Relaxed structures from a DFT study of randomly placed interstitial H atoms in Ir (Fm-3m); 5.8 per 100 lattice sites

They can include metastable forms, forms that only their symmetry keeps from distorting, and reference structures, such as a clean host or a free molecule. Many lattices were held, and may come from another functional. Learned potentials proposed many of the starting structures, and made any amorphous part.

A periodic cell (12 H and 208 Ir atoms), relaxed in PBEsol with the lattice free:
220
Lattice="3.8551 -9.6189 9.6167 3.849 -7.7057 -11.5481 13.4655 5.7668 0.0063" pbc="T T T"
H 11.519 -3.853 -9.658
Ir 5.764 -7.692 -9.617
Ir 7.693 -5.78 -9.62
Ir 11.547 -5.817 -9.624
Ir 9.579 -3.86 -9.625
Ir 13.511 -3.852 -9.62
Ir 17.318 -3.851 -9.619
Ir 15.394 -1.927 -9.616
Ir 5.776 -9.608 -7.702
Ir 9.581 -9.583 -7.694
Ir 3.85 -7.695 -7.701
Ir 7.691 -7.694 -7.694
Ir 11.549 -7.66 -7.691
Ir 5.767 -5.778 -7.698
Ir 9.616 -5.783 -7.689
Ir 13.472 -5.776 -7.688
Ir 17.32 -5.771 -7.732
Ir 7.694 -3.904 -7.694
Ir 11.547 -3.853 -7.654
Ir 15.39 -3.845 -7.696
Ir 13.477 -1.923 -7.688
Ir 15.392 -0.007 -7.692
Ir 5.818 -11.546 -5.764
Ir 7.694 -9.615 -5.76
Ir 5.775 -7.699 -5.771
Ir 9.618 -7.699 -5.764
Ir 13.475 -7.703 -5.764
Ir 17.316 -7.749 -5.759
Ir 3.849 -5.777 -5.779
Ir 7.694 -5.781 -5.769
Ir 11.547 -5.783 -5.771
Ir 15.351 -5.772 -5.768
H 17.303 -5.791 -5.757
Ir 5.766 -3.866 -5.77
Ir 9.622 -3.859 -5.766
Ir 13.477 -3.849 -5.77
Ir 17.318 -3.809 -5.768
Ir 11.549 -1.925 -5.77
Ir 15.393 -1.927 -5.772
Ir 13.47 -0.006 -5.77
Ir 15.39 1.91 -5.77
Ir 9.62 -11.557 -5.717
Ir 11.554 -9.624 -5.719
Ir 7.698 -1.936 -5.727
Ir 3.853 -7.698 -3.853
Ir 11.548 -7.709 -3.852
Ir 5.773 -5.78 -3.854
Ir 9.612 -5.787 -3.856
Ir 13.48 -5.786 -3.85
Ir 3.847 -3.86 -3.854
Ir 7.695 -3.861 -3.853
Ir 11.548 -3.848 -3.894
Ir 9.617 -1.922 -3.855
Ir 13.478 -1.921 -3.857
Ir 11.548 -0.004 -3.851
Ir 15.393 -0.006 -3.851
Ir 9.625 -13.482 -3.842
Ir 7.698 -11.552 -3.839
Ir 11.551 -11.558 -3.845
Ir 15.401 -11.55 -3.845
Ir 5.782 -9.621 -3.844
Ir 9.621 -9.628 -3.846
Ir 13.478 -9.632 -3.845
Ir 17.321 -9.635 -3.839
Ir 7.697 -7.704 -3.848
Ir 15.394 -7.713 -3.836
Ir 19.249 -7.713 -3.83
Ir 17.321 -5.78 -3.799
Ir 15.393 -3.849 -3.845
Ir 5.772 -1.934 -3.847
Ir 7.703 -0.007 -3.839
Ir 13.467 1.917 -3.849
Ir 15.402 -13.474 -1.975
Ir 11.546 -5.827 -1.971
Ir 3.85 -1.929 -1.973
Ir 7.705 -17.316 -1.929
Ir 9.622 -15.399 -1.928
Ir 7.702 -13.475 -1.923
Ir 11.547 -13.478 -1.929
Ir 5.779 -11.552 -1.924
Ir 9.62 -11.554 -1.926
Ir 13.473 -11.547 -1.932
Ir 17.332 -11.546 -1.927
Ir 7.698 -9.63 -1.926
Ir 11.548 -9.63 -1.927
Ir 15.401 -9.629 -1.925
Ir 19.249 -9.632 -1.916
Ir 5.778 -7.702 -1.931
Ir 9.611 -7.713 -1.934
Ir 13.481 -7.712 -1.929
Ir 17.322 -7.708 -1.919
Ir 3.851 -5.774 -1.938
Ir 7.694 -5.783 -1.935
Ir 15.397 -5.785 -1.925
Ir 1.92 -3.853 -1.939
Ir 5.776 -3.859 -1.939
H 11.527 -3.89 -1.929
Ir 17.323 -3.859 -1.923
Ir 9.57 -3.848 -1.935
Ir 13.519 -3.85 -1.934
Ir 7.694 -1.925 -1.93
Ir 11.545 -1.885 -1.931
Ir 15.397 -1.927 -1.931
Ir 5.775 0 -1.928
Ir 9.618 0.002 -1.928
Ir 13.472 -0.003 -1.93
Ir 11.545 1.927 -1.927
Ir 13.466 3.842 -1.922
Ir 3.859 -7.704 -0.054
Ir 7.7 -15.396 -0.004
Ir 9.616 -13.481 -0.008
Ir 7.699 -11.555 -0.008
Ir 11.547 -11.552 -0.048
Ir 15.406 -11.503 -0.002
Ir 5.782 -9.633 -0.01
Ir 9.615 -9.631 -0.012
Ir 13.482 -9.622 -0.006
Ir 17.329 -9.625 0.002
Ir 11.551 -7.751 -0.004
Ir 7.692 -7.708 -0.009
Ir 15.403 -7.708 0.001
Ir 19.243 -7.708 0.001
Ir 5.779 -5.776 -0.014
Ir 9.57 -5.781 -0.001
H 11.54 -5.779 -0.027
Ir 13.523 -5.789 0.004
Ir 17.322 -5.788 0
Ir 3.849 -3.889 -0.014
Ir 7.696 -3.853 -0.007
Ir 15.395 -3.864 -0.006
Ir 11.548 -3.811 0.037
Ir 1.875 -1.918 -0.003
H 3.804 -1.909 -0.024
Ir 5.81 -1.922 -0.008
Ir 9.612 -1.925 -0.004
Ir 13.481 -1.927 -0.008
Ir 3.845 0.048 0.003
Ir 7.696 0.005 -0.008
Ir 11.546 0.002 -0.047
Ir 15.387 0.003 -0.015
Ir 5.767 1.922 -0.005
Ir 9.622 1.927 -0.011
Ir 13.472 1.927 -0.007
Ir 11.545 3.851 -0.001
Ir 7.697 -13.478 1.917
Ir 5.78 -11.555 1.918
Ir 9.577 -11.557 1.919
H 11.54 -11.562 1.913
Ir 13.517 -11.544 1.928
Ir 7.694 -9.638 1.911
Ir 11.557 -9.593 1.921
Ir 15.405 -9.622 1.925
H 3.806 -7.708 1.923
Ir 5.817 -7.709 1.912
Ir 9.618 -7.711 1.88
Ir 13.486 -7.71 1.93
Ir 17.324 -7.708 1.925
Ir 7.7 -5.779 1.909
Ir 15.398 -5.786 1.925
Ir 3.85 -5.731 1.912
Ir 5.774 -3.855 1.877
Ir 9.62 -3.853 1.92
Ir 13.479 -3.862 1.927
Ir 17.329 -3.912 1.919
Ir 1.919 -3.844 1.919
Ir 11.549 -1.965 1.928
Ir 7.701 -1.922 1.877
Ir 15.352 -1.936 1.882
Ir 5.769 0.015 1.922
Ir 9.584 0.008 1.922
H 11.522 0.012 1.902
Ir 13.506 0.006 1.92
Ir 11.546 1.97 1.927
Ir 11.556 -5.778 1.964
Ir 3.843 -1.91 1.957
Ir 7.698 -11.556 3.843
H 9.589 -7.772 3.837
Ir 15.403 -7.705 3.848
Ir 7.742 -3.896 3.849
H 15.403 -1.952 3.85
Ir 9.621 -9.675 3.851
Ir 5.783 -9.641 3.852
Ir 13.485 -9.623 3.854
Ir 3.895 -7.703 3.893
Ir 7.658 -7.705 3.851
Ir 11.595 -7.703 3.855
Ir 5.78 -5.812 3.853
Ir 13.476 -5.782 3.854
Ir 17.325 -5.787 3.852
Ir 9.632 -5.745 3.856
H 5.79 -3.867 3.869
Ir 11.553 -3.859 3.859
Ir 15.395 -3.911 3.857
Ir 3.81 -3.843 3.852
H 7.679 -1.971 3.873
Ir 9.662 -1.929 3.861
Ir 13.434 -1.936 3.863
Ir 11.543 -0.002 3.894
Ir 15.394 0.038 3.859
Ir 5.777 -11.552 5.765
Ir 7.698 -9.63 5.775
Ir 5.782 -7.7 5.786
Ir 9.63 -7.697 5.817
Ir 13.478 -7.699 5.775
Ir 3.851 -5.771 5.792
Ir 7.704 -5.777 5.791
Ir 11.559 -5.772 5.783
Ir 15.399 -5.781 5.779
Ir 9.633 -3.856 5.791
Ir 13.472 -3.862 5.786
Ir 17.326 -3.869 5.787
Ir 11.548 -1.931 5.787
Ir 15.398 -1.931 5.829
Ir 5.775 -9.615 7.689
Ir 3.857 -7.697 7.704
Ir 7.698 -7.695 7.695
Ir 11.553 -7.7 7.695
Ir 9.625 -5.769 7.698
Ir 13.479 -5.773 7.698
Ir 15.4 -3.855 7.704

A periodic cell (12 H and 208 Ir atoms), relaxed in PBEsol with the lattice free:
220
Lattice="3.8491 -7.6974 -11.5464 -11.545 3.8481 -7.6965 7.6976 11.5456 -3.8487" pbc="T T T"
Ir -1.969 3.848 -21.161
Ir 0.009 5.814 -21.166
Ir -5.765 -1.933 -19.258
Ir -3.842 0.001 -19.29
Ir -1.923 1.925 -19.241
Ir -3.849 3.849 -19.233
Ir -0.006 3.853 -19.198
Ir -1.929 5.781 -19.231
Ir 1.928 5.782 -19.24
Ir 0.009 7.692 -19.236
Ir 1.926 3.856 -17.368
Ir 5.773 3.895 -17.372
Ir -5.763 -3.857 -17.323
Ir -3.837 -1.977 -17.323
Ir -7.641 -1.935 -17.318
Ir -5.806 0.004 -17.319
H -3.86 -0.035 -17.329
Ir -1.876 -0.002 -17.322
Ir -0.005 1.918 -17.327
Ir 3.798 1.914 -17.33
Ir -3.845 1.969 -17.317
Ir -1.925 3.852 -17.319
Ir -3.845 5.772 -17.312
Ir -0.008 5.784 -17.319
Ir 3.843 5.788 -17.331
Ir -1.925 7.698 -17.311
Ir 1.928 7.701 -17.318
Ir 0.002 9.576 -17.312
Ir -3.845 -3.85 -15.398
Ir -0.002 -3.851 -15.405
Ir -5.767 -1.938 -15.392
Ir -1.915 -1.937 -15.395
Ir 1.925 -1.928 -15.402
Ir -7.685 0.005 -15.428
Ir -3.843 0.001 -15.355
Ir 0.002 -0.004 -15.397
Ir 3.838 -0.011 -15.388
Ir -5.766 1.938 -15.39
Ir -1.917 1.927 -15.389
Ir 1.927 1.873 -15.392
Ir -3.847 3.849 -15.391
H 1.831 3.837 -15.405
H 5.848 3.792 -15.441
Ir 7.749 3.849 -15.395
Ir -0.056 3.851 -15.392
Ir 3.84 3.858 -15.383
Ir -5.763 5.77 -15.396
Ir -1.925 5.775 -15.389
Ir 1.924 5.823 -15.391
Ir 5.764 5.815 -15.395
Ir -3.835 7.686 -15.396
Ir -0.001 7.699 -15.388
Ir 3.839 7.7 -15.394
Ir -1.924 9.619 -15.386
Ir 1.927 9.618 -15.385
Ir 5.771 1.873 -15.344
Ir 0.004 -5.77 -13.491
Ir -1.926 -3.847 -13.484
Ir 1.929 -3.846 -13.527
Ir -3.853 -1.933 -13.478
Ir 0.003 -1.929 -13.486
Ir 3.856 -1.922 -13.479
Ir 7.695 -1.926 -13.467
H -7.685 0.012 -13.474
Ir -5.729 0.002 -13.468
Ir -1.919 -0.001 -13.515
Ir 1.932 -0.005 -13.474
Ir 5.772 -0.009 -13.46
Ir -3.853 1.937 -13.472
Ir 0.004 1.928 -13.47
Ir 3.849 1.913 -13.455
Ir 7.702 1.917 -13.453
Ir -7.697 1.977 -13.461
Ir -1.925 3.85 -13.467
Ir 9.626 3.803 -13.463
Ir -5.768 3.85 -13.465
Ir -3.841 5.769 -13.47
Ir -0.005 5.781 -13.464
Ir 3.843 5.785 -13.456
Ir 7.647 5.774 -13.455
H 9.584 5.777 -13.481
Ir -5.761 7.638 -13.465
Ir -1.915 7.692 -13.469
Ir 1.92 7.701 -13.466
Ir 5.764 7.702 -13.462
Ir -3.799 9.616 -13.467
Ir 0.004 9.621 -13.466
Ir 3.839 9.617 -13.46
Ir -1.918 11.549 -13.466
Ir 1.924 3.849 -13.422
Ir 5.77 3.847 -13.417
Ir 1.937 -5.813 -11.598
H 1.905 -3.865 -11.553
Ir -0.045 -3.843 -11.556
Ir 3.903 -3.843 -11.561
Ir 1.937 -1.885 -11.556
Ir 5.774 -1.915 -11.553
Ir 0.046 0.007 -11.589
Ir -3.835 11.55 -11.588
Ir -1.911 13.473 -11.551
Ir -1.933 -1.967 -11.55
Ir -7.698 0.005 -11.496
Ir -3.894 0.004 -11.541
H -1.923 0.005 -11.537
Ir 3.86 0.001 -11.542
Ir -9.622 1.935 -11.536
Ir -5.771 1.938 -11.534
Ir 1.936 1.93 -11.547
Ir 5.776 1.921 -11.538
Ir -1.928 1.982 -11.545
Ir 3.849 3.846 -11.542
Ir 7.696 3.843 -11.532
Ir -7.695 3.853 -11.538
Ir -3.852 3.854 -11.542
Ir 0 3.854 -11.546
Ir -5.768 5.77 -11.542
Ir -1.922 5.772 -11.547
Ir 1.92 5.779 -11.546
Ir 5.772 5.775 -11.54
Ir 9.619 5.766 -11.499
Ir -3.834 7.687 -11.542
Ir 0.004 7.696 -11.548
Ir 3.845 7.703 -11.546
Ir 7.687 7.706 -11.535
Ir -5.772 9.611 -11.505
Ir -1.91 9.612 -11.549
Ir 1.925 9.622 -11.547
Ir 0.006 11.545 -11.547
Ir 3.846 5.774 -9.669
Ir 1.93 -3.805 -9.578
Ir -0.003 -1.964 -9.606
Ir 3.863 -1.913 -9.614
Ir -5.773 0.003 -9.614
Ir -1.973 0.008 -9.572
H -0.046 -0.021 -9.635
Ir 1.974 0.007 -9.614
Ir 5.776 0.003 -9.619
Ir -7.694 1.929 -9.617
Ir -3.859 1.939 -9.611
Ir 3.856 1.925 -9.62
Ir 0.005 1.978 -9.61
Ir 1.924 3.846 -9.625
Ir 5.782 3.838 -9.624
Ir -9.614 3.85 -9.624
Ir -5.773 3.853 -9.618
Ir -1.931 3.855 -9.616
Ir -7.691 5.77 -9.621
Ir -3.845 5.773 -9.621
Ir -0.003 5.774 -9.624
Ir 7.7 5.773 -9.621
Ir -5.769 7.692 -9.622
Ir -1.919 7.695 -9.625
Ir 1.918 7.701 -9.632
Ir 5.778 7.707 -9.628
Ir 9.577 7.704 -9.614
Ir -3.844 9.571 -9.621
Ir 0.002 9.618 -9.626
Ir 3.852 9.625 -9.628
H -3.849 11.524 -9.644
Ir -1.876 11.545 -9.623
Ir 1.927 11.548 -9.626
Ir 0.004 13.47 -9.627
Ir -1.936 -1.928 -7.688
Ir 1.926 -1.915 -7.687
Ir -3.854 0.001 -7.69
Ir 3.853 0.004 -7.692
Ir -5.771 1.922 -7.696
Ir -1.933 1.937 -7.687
Ir 1.927 1.931 -7.689
Ir -11.525 3.842 -7.708
Ir -7.69 3.845 -7.701
Ir -0.007 3.849 -7.692
Ir 3.847 3.796 -7.703
Ir -3.852 3.85 -7.696
Ir -5.764 5.767 -7.705
Ir -1.929 5.771 -7.698
Ir 1.874 5.771 -7.702
H 3.849 5.775 -7.694
Ir 5.82 5.772 -7.743
Ir -3.845 7.694 -7.701
Ir -0.009 7.691 -7.71
Ir 3.851 7.744 -7.713
Ir 7.704 7.709 -7.698
Ir -1.92 9.614 -7.7
Ir 1.926 9.625 -7.748
Ir 5.78 9.63 -7.705
Ir -0.004 11.555 -7.703
Ir 3.861 11.555 -7.712
Ir 0.005 0.007 -7.645
Ir 0 -1.917 -5.767
Ir -1.923 0.004 -5.772
Ir 1.926 0.005 -5.766
Ir -3.851 1.924 -5.778
Ir 0 1.93 -5.771
Ir 3.849 1.923 -5.767
Ir -5.768 3.843 -5.777
Ir -1.931 3.849 -5.775
Ir 1.914 3.838 -5.764
H 5.733 5.734 -5.787
Ir -3.848 5.768 -5.779
Ir -0.011 5.769 -5.774
Ir -1.928 7.69 -5.777
Ir 1.915 7.656 -5.77
Ir 5.782 7.743 -5.77
H 1.864 9.6 -5.771
Ir 3.896 9.621 -5.78
Ir 7.709 9.627 -5.776
Ir 5.784 11.548 -5.787
Ir 3.803 5.767 -5.729
Ir 0.006 0.006 -3.85
Ir -5.771 1.931 -3.86
Ir -1.921 1.925 -3.858
Ir -0.001 3.847 -3.853
Ir 1.927 1.928 -3.846
Ir 3.843 3.835 -3.841
Ir 1.915 5.767 -3.842
Ir 3.85 7.696 -3.838
Ir 5.774 9.623 -3.849
Ir 0.016 1.919 -1.939
Ir 1.925 3.85 -1.93

A periodic cell (12 H and 208 Ir atoms), relaxed in PBEsol with the lattice free:
220
Lattice="-0.0002 11.5434 -7.6957 0.0013 -7.6952 -11.5427 -15.4023 0.001 0.0011" pbc="T T T"
Ir -15.395 3.857 -19.193
Ir -15.398 1.924 -17.354
Ir -11.549 1.93 -17.32
Ir -7.699 1.926 -17.316
Ir -3.852 1.926 -17.271
Ir -9.631 3.848 -17.323
Ir -5.774 3.85 -17.316
Ir -13.466 3.859 -17.319
Ir -1.925 3.86 -17.312
Ir -1.93 -1.922 -15.386
Ir -11.552 -0.004 -15.441
Ir -7.69 -0.006 -15.401
Ir -3.851 -0.005 -15.39
Ir -0.001 -0.042 -15.39
Ir -13.439 1.936 -15.398
Ir -9.619 1.929 -15.442
Ir -5.772 1.921 -15.393
Ir -1.968 1.926 -15.386
H -0.006 1.927 -15.389
Ir -7.691 3.808 -15.398
Ir -3.844 3.848 -15.39
Ir -11.56 3.857 -15.397
Ir 0.001 3.897 -15.386
Ir -13.477 5.778 -15.387
Ir -9.681 5.771 -15.398
H -7.723 5.772 -15.368
Ir -5.721 5.766 -15.397
Ir -1.92 5.775 -15.385
Ir -13.474 -3.845 -13.465
Ir -9.625 -3.842 -13.46
Ir -5.769 -3.838 -13.46
Ir -1.926 -3.845 -13.464
Ir -11.551 -1.97 -13.466
Ir -7.69 -1.926 -13.465
Ir -3.851 -1.92 -13.466
Ir 0.001 -1.924 -13.463
Ir -13.517 -0.007 -13.46
H -11.56 -0.013 -13.453
Ir -9.577 -0.046 -13.47
Ir -5.771 -0.002 -13.467
Ir -1.932 -0.003 -13.461
Ir -7.651 1.925 -13.468
Ir -3.847 1.92 -13.464
Ir -11.596 1.971 -13.461
Ir -5.76 3.839 -13.461
Ir -13.48 3.862 -13.456
Ir -9.633 3.883 -13.456
Ir -1.927 3.853 -13.458
Ir -11.562 5.772 -13.46
Ir -3.835 5.763 -13.47
Ir 0.002 5.773 -13.46
H -7.707 7.645 -13.481
H -9.663 1.878 -13.435
Ir -0.004 1.928 -13.418
Ir -7.701 5.719 -13.423
Ir -1.925 -1.924 -11.589
H -5.826 7.648 -11.576
Ir -11.547 -7.693 -11.54
Ir -7.703 -7.694 -11.54
Ir -3.852 -7.651 -11.537
Ir -13.467 -5.766 -11.535
Ir -9.63 -5.77 -11.54
Ir -5.774 -5.767 -11.539
Ir -1.924 -5.764 -11.538
Ir -15.393 -3.851 -11.544
Ir -11.55 -3.846 -11.541
Ir -7.699 -3.841 -11.544
Ir -3.854 -3.849 -11.547
Ir -13.478 -1.931 -11.537
Ir -9.619 -1.927 -11.536
Ir -5.772 -1.92 -11.548
Ir -15.398 0.001 -11.543
Ir -11.553 -0.005 -11.488
Ir -7.69 -0.003 -11.536
Ir -3.856 0.008 -11.549
Ir -13.482 1.933 -11.529
Ir -9.618 1.93 -11.486
Ir -5.77 1.922 -11.541
Ir -1.929 1.926 -11.545
Ir -7.695 3.844 -11.526
Ir -3.841 3.845 -11.541
Ir -11.561 3.858 -11.527
Ir -0.001 3.854 -11.543
Ir -5.76 5.713 -11.532
Ir -13.481 5.774 -11.539
Ir -9.641 5.765 -11.526
Ir -1.918 5.766 -11.543
Ir -15.396 7.69 -11.546
Ir -11.559 7.695 -11.536
Ir -7.753 7.7 -11.497
Ir -3.802 7.69 -11.54
Ir -7.701 -5.768 -9.66
Ir -3.843 9.619 -9.66
Ir -15.394 -5.766 -9.617
Ir -11.551 -5.765 -9.621
Ir -3.849 -5.768 -9.618
Ir -1.918 -3.889 -9.619
Ir -13.473 -3.849 -9.619
Ir -9.635 -3.839 -9.625
Ir -5.767 -3.837 -9.627
Ir -15.353 -1.924 -9.619
Ir -11.55 -1.928 -9.619
Ir -7.702 -1.914 -9.626
Ir -3.894 -1.918 -9.624
H -1.931 -1.922 -9.642
Ir -13.476 0.002 -9.615
Ir -9.62 0 -9.62
Ir -5.776 0.009 -9.625
Ir -1.926 0.047 -9.62
Ir -15.4 1.929 -9.62
Ir -11.549 1.928 -9.615
Ir -7.696 1.924 -9.613
Ir -3.855 1.927 -9.62
Ir -9.627 3.85 -9.614
Ir -5.774 3.842 -9.614
Ir -13.477 3.857 -9.617
Ir -1.923 3.852 -9.62
Ir -15.398 5.774 -9.618
Ir -11.555 5.776 -9.613
Ir -7.71 5.759 -9.606
Ir -3.84 5.763 -9.616
Ir -13.471 7.693 -9.62
Ir -9.637 7.695 -9.609
Ir -5.779 7.688 -9.58
Ir -1.917 7.685 -9.627
Ir -15.395 9.567 -9.621
Ir -11.552 9.615 -9.615
Ir -7.712 9.627 -9.611
Ir -15.392 -3.853 -7.688
Ir -11.555 -3.842 -7.697
Ir -7.703 -3.795 -7.742
Ir -3.842 -3.848 -7.698
Ir -13.473 -1.927 -7.698
Ir -9.635 -1.913 -7.703
Ir -5.768 -1.907 -7.703
Ir -1.92 -1.924 -7.66
Ir -15.394 0.001 -7.703
Ir -11.544 -0.005 -7.701
Ir -7.702 0.004 -7.699
Ir -3.861 0.007 -7.699
Ir -13.474 1.93 -7.742
Ir -9.625 1.925 -7.697
Ir -5.777 1.93 -7.699
Ir -1.923 1.933 -7.741
Ir -15.4 3.866 -7.707
Ir -11.545 3.856 -7.701
Ir -7.701 3.852 -7.693
Ir -3.856 3.857 -7.703
Ir -13.474 5.777 -7.698
Ir -9.628 5.776 -7.694
Ir -5.781 5.77 -7.693
Ir -1.92 5.772 -7.697
Ir -3.85 7.643 -7.696
Ir -15.397 7.695 -7.692
Ir -11.55 7.698 -7.697
Ir -7.707 7.691 -7.694
Ir -13.463 9.616 -7.691
Ir -9.628 9.62 -7.694
Ir -5.825 9.621 -7.693
H -3.847 9.581 -7.7
Ir -1.886 9.615 -7.691
Ir -13.478 -3.847 -5.77
Ir -9.684 -3.84 -5.764
Ir -5.721 -3.838 -5.813
Ir -1.916 -3.848 -5.776
Ir -15.396 -1.927 -5.773
Ir -11.553 -1.922 -5.775
Ir -7.707 -1.873 -5.779
Ir -3.843 -1.91 -5.78
Ir -13.473 -0.049 -5.773
Ir -9.634 -0.005 -5.776
Ir -5.77 -0.002 -5.777
Ir -1.922 -0.042 -5.774
H -13.406 1.922 -5.772
Ir -11.498 1.926 -5.775
Ir -7.7 1.929 -5.817
Ir -3.906 1.932 -5.773
H -2.017 1.921 -5.779
Ir 0.001 1.935 -5.773
Ir -13.476 3.902 -5.775
Ir -9.629 3.859 -5.779
Ir -5.772 3.861 -5.776
Ir -1.922 3.902 -5.772
Ir -11.547 5.773 -5.776
Ir -7.702 5.771 -5.776
Ir -3.853 5.775 -5.767
Ir 0.001 5.777 -5.776
Ir -13.472 7.693 -5.775
Ir -9.623 7.696 -5.776
Ir -5.781 7.69 -5.768
Ir -1.925 7.686 -5.769
Ir -13.468 -1.931 -3.85
Ir -1.923 -1.93 -3.854
Ir -15.397 -0.009 -3.887
H -7.721 1.927 -3.864
Ir -13.48 5.769 -3.85
Ir -9.62 5.768 -3.861
Ir -9.638 -1.917 -3.838
Ir -5.771 -1.877 -3.843
Ir -11.545 -0.009 -3.844
Ir -7.706 -0.042 -3.841
Ir -3.853 0 -3.843
Ir -13.473 1.934 -3.806
Ir -9.668 1.925 -3.841
Ir -5.736 1.93 -3.84
Ir -1.927 1.936 -3.807
Ir -11.545 3.859 -3.845
Ir -7.696 3.895 -3.846
Ir -3.856 3.861 -3.84
Ir 0 3.862 -3.839
Ir -5.77 5.774 -3.848
H -0.013 -0.042 -1.967
Ir -13.427 0 -1.92
Ir -9.632 -0.003 -1.913
Ir -5.779 0.003 -1.916
Ir -1.966 0.004 -1.924
Ir -11.547 1.927 -1.919
Ir -7.702 1.929 -1.878
Ir -3.853 1.927 -1.919
Ir -15.4 1.967 -1.921
